Relaxed point defects in MgGa2Te4 (I-4)

Each is one defect in a periodic cell, named by the atoms that it adds and removes. Nearby atoms may have rearranged, and its site needn't be the most stable one. Unless it was free, the lattice is the bulk crystal's, which may come from another functional.

Te in place of one Mg atom (Ga16Mg7Te33, charge +2), loosely relaxed in r2SCAN:
56
Lattice="-12.4478 0 0 0 -12.4478 0 -6.2239 -6.2239 11.8099" pbc="T T T"
Te -12.415 -0.02 0.023
Ga -3.154 -9.287 0.07
Ga -9.295 -3.159 0.064
Te -4.534 -10.886 1.616
Te -7.895 -7.79 1.611
Te -1.676 -7.775 1.61
Te -4.541 -4.677 1.619
Te -10.799 -4.642 1.623
Te -7.904 -1.564 1.611
Te -10.638 -10.734 1.716
Te -1.888 -1.654 1.738
Ga -6.227 -3.123 2.945
Ga -12.513 -9.291 3.025
Ga -6.206 -9.325 2.955
Ga -12.458 -3.135 3.015
Te -10.942 -13.857 4.284
Te -4.675 -13.885 4.278
Te -13.997 -11.03 4.304
Te -7.732 -11.003 4.304
Te -10.909 -7.665 4.315
Te -4.683 -7.639 4.288
Te -13.996 -4.815 4.327
Te -7.761 -4.79 4.284
Mg -15.554 -15.549 5.917
Ga -12.455 -12.445 5.919
Ga -6.199 -12.439 5.904
Mg -9.328 -9.353 5.922
Mg -3.112 -9.322 5.894
Ga -12.438 -6.226 5.916
Ga -6.223 -6.214 5.873
Mg -9.334 -3.093 5.866
Te -13.862 -13.99 7.523
Te -7.66 -13.982 7.498
Te -11.031 -10.908 7.515
Te -4.776 -10.901 7.518
Te -13.857 -7.776 7.516
Te -7.617 -7.772 7.493
Te -10.995 -4.674 7.501
Te -4.821 -4.67 7.491
Ga -15.543 -12.45 8.849
Ga -9.338 -12.438 8.835
Ga -9.35 -6.284 8.779
Ga -15.534 -6.174 8.752
Te -7.831 -16.905 10.13
Te -17.017 -8.032 10.052
Te -14.043 -17.004 10.189
Te -10.845 -14.151 10.179
Te -17.099 -14.11 10.19
Te -14.028 -10.763 10.21
Te -7.81 -10.756 10.193
Te -10.875 -7.887 10.195
Ga -15.505 -15.479 11.745
Mg -12.452 -18.664 11.807
Mg -12.431 -12.465 11.801
Mg -6.225 -12.434 11.796
Ga -9.407 -9.397 11.765

Te in place of one Mg atom (Ga16Mg7Te33, charge +1, atomic moments summing to 0.6 μB), relaxed in r2SCAN:
56
Lattice="-12.4478 0 0 0 -12.4478 0 -6.2239 -6.2239 11.8099" pbc="T T T"
Ga -9.278 -3.181 0
Te -12.049 -0.357 0.36
Te -4.549 -10.865 1.593
Te -7.869 -7.755 1.604
Te -1.709 -7.783 1.566
Te -4.558 -4.669 1.62
Te -10.822 -4.623 1.589
Te -7.928 -1.571 1.586
Te -1.91 -1.667 1.718
Te -10.56 -10.648 1.783
Ga -6.244 -3.111 2.94
Ga -12.512 -9.264 2.976
Ga -6.213 -9.323 2.954
Ga -12.52 -3.151 2.996
Te -10.978 -13.872 4.264
Te -4.69 -13.878 4.275
Te -14 -11.003 4.276
Te -7.727 -11.008 4.319
Te -10.931 -7.651 4.316
Te -4.699 -7.631 4.301
Te -14.014 -4.841 4.338
Te -7.777 -4.768 4.297
Mg -9.358 -15.523 5.879
Ga -12.468 -12.432 5.89
Ga -6.196 -12.438 5.917
Mg -9.331 -9.334 5.904
Mg -3.113 -9.313 5.888
Ga -12.433 -6.211 5.93
Ga -6.251 -6.213 5.891
Mg -3.128 -3.111 5.897
Te -13.873 -13.993 7.483
Te -7.656 -13.983 7.501
Te -11.03 -10.907 7.482
Te -4.764 -10.9 7.517
Te -13.865 -7.763 7.514
Te -7.658 -7.746 7.508
Te -11.012 -4.656 7.51
Te -4.835 -4.666 7.498
Ga -15.529 -12.452 8.839
Ga -9.354 -12.448 8.819
Ga -15.541 -6.164 8.762
Ga -9.33 -6.195 8.848
Te -16.992 -8.06 10.026
Te -14.054 -16.989 10.203
Te -7.791 -16.959 10.194
Te -17.099 -14.093 10.182
Te -10.866 -14.134 10.169
Te -13.984 -10.798 10.193
Te -7.843 -10.756 10.183
Te -10.891 -7.87 10.175
Mg -12.459 -18.663 11.809
Ga -9.357 -15.561 11.787
Ga -15.513 -15.445 11.761
Mg -12.405 -12.468 11.799
Mg -6.249 -12.431 11.786
Ga -9.439 -9.381 11.753

Te in place of one Ga atom (Ga15Mg8Te33, charge +3), loosely relaxed in r2SCAN:
56
Lattice="-12.4478 0 0 0 -12.4478 0 -6.2239 -6.2239 11.8099" pbc="T T T"
Ga -3.076 -9.346 0.004
Ga -3.072 -3.107 0.001
Ga -9.47 -9.196 0.074
Mg -6.201 -6.189 0.073
Mg -12.521 -6.141 0.156
Te -7.883 -1.528 1.51
Te -10.713 -10.918 1.598
Te -4.538 -10.891 1.576
Te -7.904 -7.79 1.621
Te -10.717 -4.588 1.632
Te -4.491 -4.614 1.616
Te -1.686 -1.495 1.556
Te -1.725 -7.822 1.677
Ga -12.482 -3.069 2.849
Ga -6.252 -9.371 2.945
Ga -12.357 -9.296 2.86
Ga -6.174 -3.057 2.921
Te -10.767 -13.831 4.132
Te -13.999 -10.984 4.168
Te -7.757 -4.741 4.208
Te -4.666 -13.865 4.342
Te -7.742 -11.048 4.326
Te -4.71 -7.676 4.254
Te -10.91 -7.65 4.288
Te -13.945 -4.711 4.282
Ga -6.281 -6.239 5.798
Ga -6.207 -12.457 5.934
Mg -9.282 -9.296 5.869
Mg -3.141 -9.307 5.923
Ga -12.439 -6.188 5.856
Mg -3.167 -3.188 5.941
Mg -9.271 -3.134 5.917
Te -12.457 -12.515 5.981
Te -4.945 -4.676 7.435
Te -7.691 -13.94 7.529
Te -4.622 -11.074 7.51
Te -7.613 -7.763 7.469
Te -13.879 -7.711 7.475
Te -11.003 -4.687 7.475
Te -11.022 -10.697 7.707
Te -13.958 -14.633 8.13
Ga -15.69 -6.217 8.653
Ga -9.301 -6.228 8.772
Ga -9.274 -12.408 8.965
Ga -15.635 -12.657 9.067
Te -14.241 -16.81 10.057
Te -10.816 -7.992 10.084
Te -7.829 -16.985 10.165
Te -14.073 -10.871 10.211
Te -7.726 -10.707 10.226
Te -17.065 -7.869 10.16
Te -17.341 -14.146 10.341
Te -10.818 -14.064 10.283
Mg -12.346 -6.237 11.69
Mg -6.209 -6.187 11.738
Ga -15.552 -9.326 11.754

Te in place of one Ga atom (Ga15Mg8Te33, charge +1), relaxed in r2SCAN:
56
Lattice="-12.4478 0 0 0 -12.4478 0 -6.2239 -6.2239 11.8099" pbc="T T T"
Mg -6.242 -6.19 0.012
Mg -6.215 -0.029 0.015
Te -10.6 -11.028 1.463
Te -4.547 -10.869 1.61
Te -7.906 -7.812 1.587
Te -1.766 -7.717 1.57
Te -4.534 -4.66 1.615
Te -10.756 -4.633 1.587
Te -7.9 -1.586 1.619
Te -1.683 -1.602 1.564
Ga -12.457 -3.12 2.934
Ga -6.231 -9.334 2.959
Ga -6.216 -3.123 2.99
Te -12.402 -9.395 3.056
Te -10.971 -13.864 4.295
Te -4.691 -13.867 4.323
Te -7.758 -10.991 4.326
Te -4.717 -7.657 4.318
Te -13.965 -4.789 4.313
Te -7.771 -4.791 4.329
Te -14.323 -11.293 4.366
Te -10.633 -7.324 4.385
Mg -15.555 -15.561 5.917
Mg -9.362 -15.532 5.901
Ga -12.542 -12.51 5.924
Ga -6.233 -12.438 5.923
Mg -9.298 -9.286 5.947
Mg -3.171 -9.34 5.95
Ga -6.24 -6.228 5.933
Ga -12.4 -6.14 5.945
Te -11.072 -10.899 7.435
Te -7.661 -13.988 7.503
Te -13.826 -7.778 7.457
Te -4.784 -4.695 7.505
Te -13.883 -14.045 7.586
Te -4.829 -10.921 7.56
Te -7.623 -7.745 7.584
Te -11.016 -4.618 7.58
Ga -9.37 -12.434 8.787
Ga -15.528 -6.247 8.799
Ga -15.576 -12.465 8.863
Ga -9.338 -6.202 8.875
Te -13.988 -17.032 10.175
Te -7.802 -16.954 10.217
Te -17.11 -14.154 10.209
Te -10.879 -14.075 10.214
Te -14.042 -10.774 10.192
Te -7.855 -10.783 10.187
Te -17.052 -7.911 10.175
Te -10.873 -7.899 10.193
Ga -15.485 -15.544 11.732
Mg -6.255 -6.284 11.734
Ga -9.398 -15.574 11.776
Mg -18.639 -12.399 11.766
Ga -15.541 -9.327 11.802
Ga -9.366 -9.346 11.794

Te in place of one Ga atom (Ga15Mg8Te33, charge +2, atomic moments summing to 0.6 μB), relaxed in r2SCAN:
56
Lattice="-12.4478 0 0 0 -12.4478 0 -6.2239 -6.2239 11.8099" pbc="T T T"
Ga -9.371 -9.306 0.014
Mg -12.458 -6.234 0.048
Mg -6.23 -6.209 0.038
Ga -3.075 -3.132 0.014
Te -10.763 -10.885 1.592
Te -4.534 -10.883 1.589
Te -7.92 -7.802 1.605
Te -1.726 -7.79 1.621
Te -10.714 -4.704 1.609
Te -4.528 -4.633 1.612
Te -7.915 -1.586 1.585
Te -1.668 -1.566 1.588
Ga -12.447 -3.169 2.841
Ga -12.427 -9.301 2.87
Ga -6.251 -9.35 2.939
Ga -6.203 -3.101 2.958
Te -10.739 -13.921 4.047
Te -14.112 -10.989 4.121
Te -4.693 -13.857 4.314
Te -7.766 -11.013 4.323
Te -10.941 -7.679 4.304
Te -4.712 -7.662 4.265
Te -7.742 -4.794 4.271
Te -13.955 -4.748 4.302
Te -12.429 -12.471 5.939
Ga -6.232 -12.445 5.914
Mg -9.294 -9.284 5.916
Mg -3.15 -9.294 5.918
Ga -12.449 -6.214 5.892
Ga -6.22 -6.221 5.873
Mg -9.292 -3.14 5.897
Mg -3.154 -3.14 5.901
Te -7.714 -13.928 7.512
Te -4.745 -10.96 7.502
Te -13.874 -7.749 7.5
Te -7.605 -7.75 7.503
Te -11.015 -4.68 7.486
Te -4.829 -4.69 7.492
Te -13.935 -14.25 7.809
Te -10.986 -10.629 7.8
Ga -15.597 -6.228 8.807
Ga -9.303 -6.209 8.795
Ga -15.63 -12.499 8.958
Ga -9.282 -12.383 8.962
Te -14.087 -16.952 10.166
Te -7.823 -16.98 10.189
Te -17.183 -14.173 10.237
Te -10.848 -14.073 10.233
Te -14.071 -10.8 10.224
Te -7.713 -10.718 10.242
Te -17.1 -7.9 10.187
Te -10.811 -7.945 10.156
Ga -9.333 -15.552 11.799
Ga -15.595 -9.341 11.795
Mg -12.45 -6.23 11.753
Mg -6.228 -6.213 11.771

Mg in place of one Te atom (Ga16Mg9Te31, charge +2), loosely relaxed in r2SCAN:
56
Lattice="-12.4478 0 0 0 -12.4478 0 -6.2239 -6.2239 11.8099" pbc="T T T"
Mg -0.045 -6.207 0.014
Ga -3.087 -9.286 0.059
Ga -9.484 -9.367 0.19
Te -7.925 -1.49 1.473
Te -4.54 -10.85 1.625
Te -1.426 -8.002 1.646
Te -10.771 -4.614 1.597
Te -4.656 -4.576 1.581
Te -1.77 -1.542 1.621
Te -7.967 -7.776 1.652
Mg -9.7 -11.866 2.593
Ga -11.963 -9.569 2.727
Ga -6.196 -9.255 2.897
Ga -12.496 -3.106 2.87
Ga -6.281 -3.048 2.995
Te -13.799 -10.978 4.196
Te -14.016 -4.759 4.226
Te -10.963 -13.854 4.3
Te -4.748 -13.811 4.288
Te -10.857 -7.626 4.257
Te -4.675 -7.616 4.262
Te -7.788 -4.742 4.302
Te -7.753 -10.84 4.401
Mg -15.498 -9.352 5.79
Ga -12.503 -6.25 5.806
Mg -9.339 -15.548 5.943
Mg -3.11 -15.518 5.861
Ga -12.509 -12.389 5.947
Ga -6.213 -6.188 5.871
Ga -6.257 -12.485 5.955
Mg -9.413 -9.203 6.02
Te -13.88 -13.999 7.526
Te -11.046 -10.894 7.537
Te -4.764 -10.912 7.455
Te -13.903 -7.745 7.467
Te -7.632 -7.684 7.53
Te -11.13 -4.677 7.451
Te -4.811 -4.624 7.459
Te -7.694 -13.965 7.551
Ga -15.575 -6.166 8.772
Ga -9.383 -6.155 8.789
Ga -15.603 -12.493 8.869
Ga -9.375 -12.415 8.897
Te -7.865 -16.897 10.146
Te -10.878 -7.862 10.143
Te -14.091 -10.754 10.167
Te -7.837 -10.737 10.23
Te -17.086 -7.854 10.159
Te -14.173 -16.97 10.318
Te -17.156 -14.169 10.278
Te -10.866 -14.099 10.276
Mg -6.59 -6.463 11.476
Mg -12.374 -18.582 11.722
Mg -12.529 -12.425 11.79
Ga -15.631 -9.342 11.752
Ga -9.407 -9.311 11.786

Mg in place of one Te atom (Ga16Mg9Te31, charge +4), relaxed in r2SCAN:
56
Lattice="-12.4478 0 0 0 -12.4478 0 -6.2239 -6.2239 11.8099" pbc="T T T"
Ga -9.363 -3.161 0.022
Mg -6.122 -12.413 0.06
Te -1.738 -1.521 1.4
Te -1.736 -7.7 1.515
Te -4.501 -10.81 1.632
Te -7.961 -7.693 1.551
Te -10.761 -4.65 1.643
Te -4.521 -4.709 1.612
Te -7.782 -1.654 1.593
Ga -12.62 -3.152 2.718
Ga -6.13 -9.137 2.793
Ga -6.143 -3.209 3.011
Ga -12.926 -8.949 3.359
Mg -8.735 -13.027 3.987
Te -4.64 -13.849 4.231
Te -14.085 -4.745 4.219
Te -14.08 -11.041 4.26
Te -10.948 -7.591 4.269
Te -4.693 -7.543 4.305
Te -7.747 -4.837 4.313
Te -11.218 -14.015 4.406
Te -7.583 -10.633 4.478
Ga -12.546 -6.125 5.843
Mg -15.562 -15.513 5.919
Ga -6.03 -12.372 5.882
Mg -3.199 -9.288 5.909
Mg -9.477 -3.312 5.861
Ga -12.545 -12.31 5.997
Ga -6.209 -6.185 5.976
Mg -9.455 -9.183 6.061
Te -7.838 -13.845 7.118
Te -13.861 -7.751 7.423
Te -13.926 -13.903 7.541
Te -11.204 -4.616 7.511
Te -4.797 -4.626 7.541
Te -11.099 -10.821 7.557
Te -4.847 -10.82 7.574
Te -7.712 -7.636 7.633
Ga -15.535 -6.205 8.73
Ga -9.377 -12.411 8.782
Ga -9.492 -6.075 8.843
Ga -15.559 -12.327 8.853
Te -7.854 -16.864 10.087
Te -17.112 -14.102 10.104
Te -10.866 -14.118 10.133
Te -16.917 -7.945 10.123
Te -13.964 -17.087 10.195
Te -7.849 -10.781 10.183
Te -14.006 -10.699 10.216
Te -10.935 -7.87 10.169
Mg -6.896 -6.931 10.783
Ga -15.157 -15.202 11.369
Mg -12.403 -12.399 11.73
Ga -9.363 -15.537 11.762
Mg -18.623 -12.407 11.774
Ga -9.449 -9.378 11.766

Mg in place of one Te atom (Ga16Mg9Te31, charge +1, atomic moments summing to 0.6 μB), relaxed in r2SCAN:
56
Lattice="-12.4478 0 0 0 -12.4478 0 -6.2239 -6.2239 11.8099" pbc="T T T"
Mg -12.445 -6.304 0.045
Ga -3.082 -9.297 0.086
Ga -9.426 -9.676 0.218
Te -7.946 -1.442 1.492
Te -4.562 -10.855 1.623
Te -7.961 -7.827 1.564
Te -10.772 -4.601 1.594
Te -4.67 -4.545 1.578
Te -1.753 -1.519 1.581
Te -1.43 -8.049 1.687
Mg -9.838 -11.59 2.468
Ga -12.09 -9.718 2.891
Ga -6.206 -9.211 2.882
Ga -12.476 -3.061 2.863
Ga -6.303 -3.015 2.981
Te -13.998 -4.709 4.231
Te -10.975 -13.769 4.262
Te -4.754 -13.801 4.291
Te -13.997 -11.034 4.324
Te -10.913 -7.658 4.26
Te -4.668 -7.604 4.279
Te -7.8 -4.744 4.272
Te -7.765 -10.816 4.379
Ga -12.478 -6.219 5.8
Mg -9.352 -15.499 5.87
Mg -3.112 -15.491 5.878
Ga -6.275 -12.456 5.943
Mg -3.136 -9.344 5.885
Ga -6.21 -6.158 5.86
Ga -12.544 -12.393 5.973
Mg -9.418 -9.19 6.011
Te -13.873 -7.748 7.434
Te -11.086 -4.638 7.424
Te -7.698 -13.972 7.523
Te -11.034 -10.9 7.54
Te -4.813 -10.939 7.53
Te -7.63 -7.667 7.517
Te -4.786 -4.633 7.466
Te -13.872 -14.01 7.565
Ga -15.491 -6.153 8.755
Ga -9.372 -6.131 8.777
Ga -15.621 -12.531 8.923
Ga -9.359 -12.426 8.896
Te -14.015 -16.946 10.15
Te -7.856 -16.887 10.144
Te -10.85 -7.86 10.134
Te -17.023 -7.843 10.132
Te -14.089 -10.753 10.176
Te -17.063 -14.237 10.35
Te -10.844 -14.096 10.291
Te -7.809 -10.788 10.273
Mg -6.576 -6.497 11.398
Mg -12.389 -18.587 11.693
Mg -12.526 -12.432 11.8
Ga -15.604 -9.319 11.772
Ga -9.39 -9.32 11.78

Ga in place of one Te atom (Ga17Mg8Te31, charge +1), relaxed in r2SCAN:
56
Lattice="-12.4478 0 0 0 -12.4478 0 -6.2239 -6.2239 11.8099" pbc="T T T"
Mg -12.405 -6.257 0.024
Ga -9.267 -3.185 0.044
Ga -3.181 -3.158 0.025
Mg -6.188 -0.023 0.041
Ga -3.096 -9.342 0.073
Ga -10.807 -10.152 1.585
Te -7.898 -7.808 1.583
Te -10.749 -4.663 1.638
Te -4.57 -4.685 1.638
Te -7.89 -1.602 1.618
Te -1.721 -1.587 1.591
Te -4.534 -10.876 1.658
Te -1.612 -7.849 1.652
Ga -12.419 -3.078 2.93
Ga -6.208 -9.299 2.962
Ga -6.245 -3.151 2.983
Ga -12.528 -9.415 3.179
Te -10.932 -13.76 4.221
Te -4.727 -13.899 4.312
Te -7.79 -10.943 4.294
Te -4.69 -7.629 4.329
Te -7.777 -4.819 4.334
Te -13.961 -4.736 4.284
Te -14.08 -11.072 4.412
Te -10.939 -7.663 4.374
Mg -9.338 -15.47 5.823
Mg -15.555 -15.544 5.918
Ga -12.456 -12.464 5.949
Ga -6.26 -12.443 5.885
Ga -6.216 -6.21 5.942
Ga -12.447 -6.145 5.913
Mg -9.335 -9.317 5.986
Mg -3.15 -9.304 5.965
Te -13.861 -14.013 7.546
Te -7.656 -13.982 7.495
Te -11.021 -10.925 7.542
Te -4.841 -10.914 7.513
Te -13.818 -7.751 7.481
Te -4.768 -4.687 7.532
Te -11.001 -4.592 7.469
Te -7.644 -7.725 7.583
Ga -15.559 -12.435 8.82
Ga -15.493 -6.219 8.802
Ga -9.361 -6.136 8.823
Ga -9.323 -12.456 8.862
Te -13.913 -17.039 10.142
Te -7.782 -16.946 10.214
Te -17.035 -14.128 10.199
Te -10.817 -14.144 10.241
Te -14.001 -10.788 10.19
Te -16.918 -7.967 10.169
Te -10.842 -7.867 10.198
Te -7.816 -10.794 10.269
Mg -6.739 -6.862 11.151
Ga -15.416 -15.624 11.695
Mg -12.429 -12.465 11.79

Ga in place of one Te atom (Ga17Mg8Te31, charge +3), relaxed in r2SCAN:
56
Lattice="-12.4478 0 0 0 -12.4478 0 -6.2239 -6.2239 11.8099" pbc="T T T"
Ga -3.237 -9.411 0.046
Mg -6.209 -6.245 0.032
Ga -3.166 -3.182 0.07
Ga -9.243 -3.148 0.065
Mg -6.162 -0.066 0.127
Ga -11.978 -9.762 0.389
Te -1.56 -7.833 1.49
Te -1.715 -1.622 1.648
Te -4.508 -10.921 1.733
Te -7.933 -7.818 1.674
Te -10.681 -4.656 1.672
Te -4.553 -4.715 1.667
Te -7.879 -1.606 1.671
Ga -6.219 -9.375 3.022
Ga -6.227 -3.166 2.999
Ga -12.4 -3.114 2.962
Ga -12.809 -9.008 3.515
Te -4.703 -13.915 4.319
Te -10.887 -13.821 4.252
Te -13.993 -11.084 4.341
Te -7.791 -11.025 4.321
Te -4.688 -7.655 4.307
Te -13.948 -4.801 4.287
Te -10.846 -7.629 4.365
Te -7.758 -4.827 4.362
Mg -9.312 -15.506 5.889
Ga -6.241 -12.489 5.898
Mg -3.144 -9.31 5.946
Ga -6.182 -6.205 5.937
Mg -15.545 -3.13 5.899
Ga -12.353 -12.474 5.958
Mg -9.296 -9.385 6.007
Ga -12.446 -6.155 5.95
Te -13.856 -13.994 7.506
Te -4.846 -10.893 7.484
Te -13.807 -7.78 7.505
Te -4.767 -4.683 7.549
Te -11.023 -4.612 7.529
Te -7.617 -14.01 7.556
Te -11.013 -10.916 7.583
Te -7.603 -7.747 7.571
Ga -15.47 -12.309 8.72
Ga -15.536 -6.259 8.788
Ga -9.405 -6.255 8.763
Ga -9.308 -12.473 8.864
Te -13.946 -17.128 10.222
Te -17.014 -14.082 10.151
Te -10.855 -14.142 10.232
Te -13.97 -10.78 10.229
Te -7.83 -10.759 10.238
Te -16.928 -8.014 10.158
Te -10.841 -7.891 10.245
Te -7.803 -16.982 10.272
Mg -6.713 -6.91 11.222
Ga -15.154 -15.3 11.495
Mg -18.536 -12.282 11.771

Ga in place of one Te atom (Ga17Mg8Te31, charge -1), relaxed in r2SCAN:
56
Lattice="-12.4478 0 0 0 -12.4478 0 -6.2239 -6.2239 11.8099" pbc="T T T"
Ga -3.056 -9.325 0.049
Mg -12.444 -6.271 0.01
Ga -3.152 -3.148 -0.001
Ga -9.387 -9.479 0.177
Ga -11.149 -10.826 1.247
Te -4.531 -10.866 1.616
Te -7.868 -7.787 1.605
Te -4.575 -4.667 1.61
Te -10.77 -4.638 1.597
Te -7.902 -1.565 1.56
Te -1.745 -1.624 1.609
Te -1.62 -7.842 1.654
Ga -6.191 -9.284 2.936
Ga -12.458 -3.106 2.939
Ga -6.246 -3.108 2.936
Ga -12.277 -9.464 2.951
Te -10.959 -13.796 4.239
Te -4.719 -13.874 4.292
Te -7.754 -10.943 4.288
Te -10.919 -7.618 4.35
Te -4.671 -7.634 4.339
Te -13.955 -4.768 4.336
Te -7.765 -4.761 4.317
Te -14.021 -10.96 4.369
Mg -15.559 -15.535 5.912
Mg -9.368 -15.492 5.859
Ga -12.505 -12.421 5.901
Ga -6.252 -12.437 5.886
Mg -9.339 -9.283 5.919
Ga -12.408 -6.19 5.942
Ga -6.211 -6.189 5.913
Mg -15.555 -9.307 5.969
Te -13.867 -13.99 7.526
Te -7.654 -13.993 7.492
Te -10.997 -10.926 7.491
Te -4.821 -10.922 7.504
Te -13.849 -7.723 7.53
Te -7.634 -7.733 7.521
Te -4.775 -4.67 7.523
Te -10.991 -4.629 7.523
Ga -9.328 -12.457 8.847
Ga -15.583 -12.463 8.854
Ga -15.522 -6.194 8.884
Ga -9.316 -6.183 8.851
Te -17.044 -7.982 10.118
Te -14.012 -16.959 10.207
Te -10.82 -14.137 10.226
Te -14.016 -10.794 10.194
Te -7.816 -10.786 10.227
Te -10.85 -7.877 10.201
Te -7.781 -17.026 10.256
Te -17.026 -14.12 10.263
Mg -12.438 -18.632 11.778
Mg -12.444 -12.481 11.799
Ga -15.545 -9.357 11.785
Mg -6.234 -6.443 11.778

Ga in place of one Te atom (Ga17Mg8Te31, charge -3), loosely relaxed in r2SCAN:
56
Lattice="-12.4478 0 0 0 -12.4478 0 -6.2239 -6.2239 11.8099" pbc="T T T"
Ga -3.074 -9.349 0.05
Ga -9.445 -9.382 0.139
Ga -3.069 -3.142 0.055
Mg -12.155 -12.507 0.277
Te -7.899 -7.567 1.391
Te -4.676 -10.824 1.592
Te -1.636 -7.837 1.633
Te -10.783 -4.666 1.569
Te -7.894 -1.626 1.556
Te -1.648 -1.589 1.634
Ga -10.589 -10.904 1.657
Te -4.459 -4.665 1.702
Ga -12.189 -9.435 2.841
Ga -6.559 -9.304 2.752
Ga -12.45 -3.148 2.973
Ga -6.192 -3.091 2.98
Te -8.516 -10.923 3.584
Te -10.929 -13.933 4.345
Te -4.858 -13.799 4.349
Te -13.953 -10.951 4.314
Te -4.904 -7.849 4.294
Te -7.784 -4.767 4.303
Te -10.979 -7.518 4.366
Te -13.99 -4.731 4.414
Ga -6.604 -11.99 5.747
Mg -9.393 -9.328 5.734
Mg -3.208 -15.418 5.89
Ga -12.495 -12.435 5.885
Mg -3.149 -9.386 5.924
Ga -6.268 -6.248 5.873
Mg -9.296 -15.545 5.998
Ga -12.429 -6.146 6.006
Te -13.841 -13.999 7.518
Te -7.606 -13.984 7.507
Te -4.685 -10.969 7.539
Te -10.948 -10.949 7.452
Te -7.669 -7.833 7.459
Te -13.917 -7.736 7.485
Te -4.81 -4.718 7.461
Te -10.941 -4.679 7.635
Ga -9.292 -12.525 8.812
Ga -15.459 -12.381 8.893
Ga -9.259 -6.275 8.913
Ga -15.567 -6.214 8.872
Te -14.051 -16.978 10.169
Te -16.987 -14.071 10.195
Te -10.821 -14.136 10.231
Te -7.818 -10.799 10.213
Te -13.881 -10.685 10.212
Te -17.102 -7.928 10.187
Te -10.831 -7.933 10.256
Te -7.724 -17.132 10.386
Mg -12.493 -6.213 11.747
Mg -6.224 -12.521 11.773
Mg -12.287 -12.356 11.783
Ga -15.543 -9.367 11.76

Ga in place of one Te atom (Ga17Mg8Te31, charge +2, atomic moments summing to 0.6 μB), relaxed in r2SCAN:
56
Lattice="-12.4478 0 0 0 -12.4478 0 -6.2239 -6.2239 11.8099" pbc="T T T"
Mg -12.381 -6.205 0.007
Ga -9.268 -3.172 0.046
Ga -3.178 -3.171 0.023
Ga -3.13 -9.376 0.064
Mg -6.153 -0.066 0.086
Ga -10.76 -9.966 1.608
Te -1.585 -7.862 1.602
Te -7.897 -7.788 1.613
Te -10.731 -4.662 1.645
Te -4.572 -4.695 1.634
Te -7.895 -1.604 1.633
Te -1.722 -1.592 1.58
Te -4.523 -10.889 1.691
Ga -12.42 -3.082 2.92
Ga -6.207 -9.32 2.989
Ga -6.245 -3.157 2.985
Ga -12.602 -9.311 3.263
Te -10.926 -13.78 4.23
Te -13.983 -4.754 4.244
Te -4.729 -13.895 4.3
Te -7.805 -10.956 4.297
Te -4.688 -7.63 4.322
Te -14.045 -11.103 4.4
Te -10.913 -7.667 4.388
Te -7.771 -4.819 4.352
Mg -9.344 -15.479 5.842
Mg -3.109 -15.546 5.893
Ga -6.271 -12.464 5.882
Mg -3.153 -9.316 5.948
Ga -12.499 -6.14 5.901
Ga -12.422 -12.487 5.971
Mg -9.316 -9.344 6.025
Ga -6.202 -6.201 5.951
Te -13.871 -14.028 7.542
Te -7.646 -14.008 7.509
Te -4.852 -10.917 7.495
Te -13.824 -7.764 7.473
Te -4.762 -4.67 7.535
Te -11.043 -4.618 7.471
Te -11.022 -10.935 7.565
Te -7.641 -7.713 7.592
Ga -15.551 -12.415 8.795
Ga -15.507 -6.225 8.789
Ga -9.388 -6.157 8.837
Ga -9.319 -12.483 8.863
Te -13.906 -17.089 10.186
Te -7.81 -16.947 10.196
Te -10.831 -14.16 10.243
Te -17.049 -14.134 10.177
Te -14.013 -10.782 10.183
Te -16.919 -7.974 10.158
Te -10.859 -7.899 10.196
Te -7.821 -10.8 10.252
Mg -6.754 -6.87 11.122
Ga -15.316 -15.485 11.613
Mg -12.427 -12.441 11.77

Ga in place of one Te atom (Ga17Mg8Te31, charge -4, atomic moments summing to 0.6 μB), loosely relaxed in r2SCAN:
56
Lattice="-12.4478 0 0 0 -12.4478 0 -6.2239 -6.2239 11.8099" pbc="T T T"
Ga -3.065 -9.413 0.009
Ga -3.069 -3.131 0.02
Ga -9.438 -9.356 0.204
Mg -12.191 -12.505 0.264
Te -7.844 -7.642 1.497
Te -7.87 -1.66 1.519
Ga -10.684 -10.886 1.636
Te -4.613 -10.801 1.604
Te -1.655 -7.836 1.575
Te -10.798 -4.665 1.566
Te -4.484 -4.652 1.638
Te -1.674 -1.596 1.622
Ga -12.239 -9.422 2.83
Ga -6.527 -9.381 3.044
Ga -12.499 -3.176 2.994
Ga -6.183 -3.09 2.975
Te -8.775 -11.032 3.538
Te -10.942 -13.939 4.295
Te -4.849 -13.801 4.345
Te -13.968 -10.928 4.342
Te -4.663 -7.629 4.331
Te -7.74 -4.762 4.338
Te -11.018 -7.526 4.373
Te -14.066 -4.784 4.399
Ga -6.648 -11.927 5.679
Mg -9.42 -9.377 5.689
Mg -3.234 -15.445 5.89
Ga -12.477 -12.431 5.86
Ga -6.166 -6.22 5.9
Mg -9.302 -15.518 5.966
Mg -15.568 -9.306 5.962
Ga -12.466 -6.147 6.004
Te -7.675 -7.828 7.39
Te -13.838 -14.013 7.473
Te -7.62 -13.967 7.489
Te -10.972 -10.951 7.473
Te -4.668 -10.956 7.509
Te -13.872 -7.72 7.564
Te -10.935 -4.669 7.595
Te -4.804 -4.67 7.557
Ga -9.302 -12.531 8.817
Ga -15.463 -12.4 8.844
Ga -9.236 -6.266 8.868
Ga -15.547 -6.193 8.919
Te -14.032 -16.973 10.236
Te -16.964 -14.065 10.199
Te -10.824 -14.148 10.221
Te -7.807 -10.799 10.196
Te -13.888 -10.744 10.192
Te -17.091 -7.927 10.202
Te -10.82 -7.903 10.231
Te -7.676 -17.135 10.302
Ga -15.537 -9.409 11.743
Mg -12.426 -18.63 11.799
Mg -6.208 -12.519 11.759
Mg -12.335 -12.428 11.799
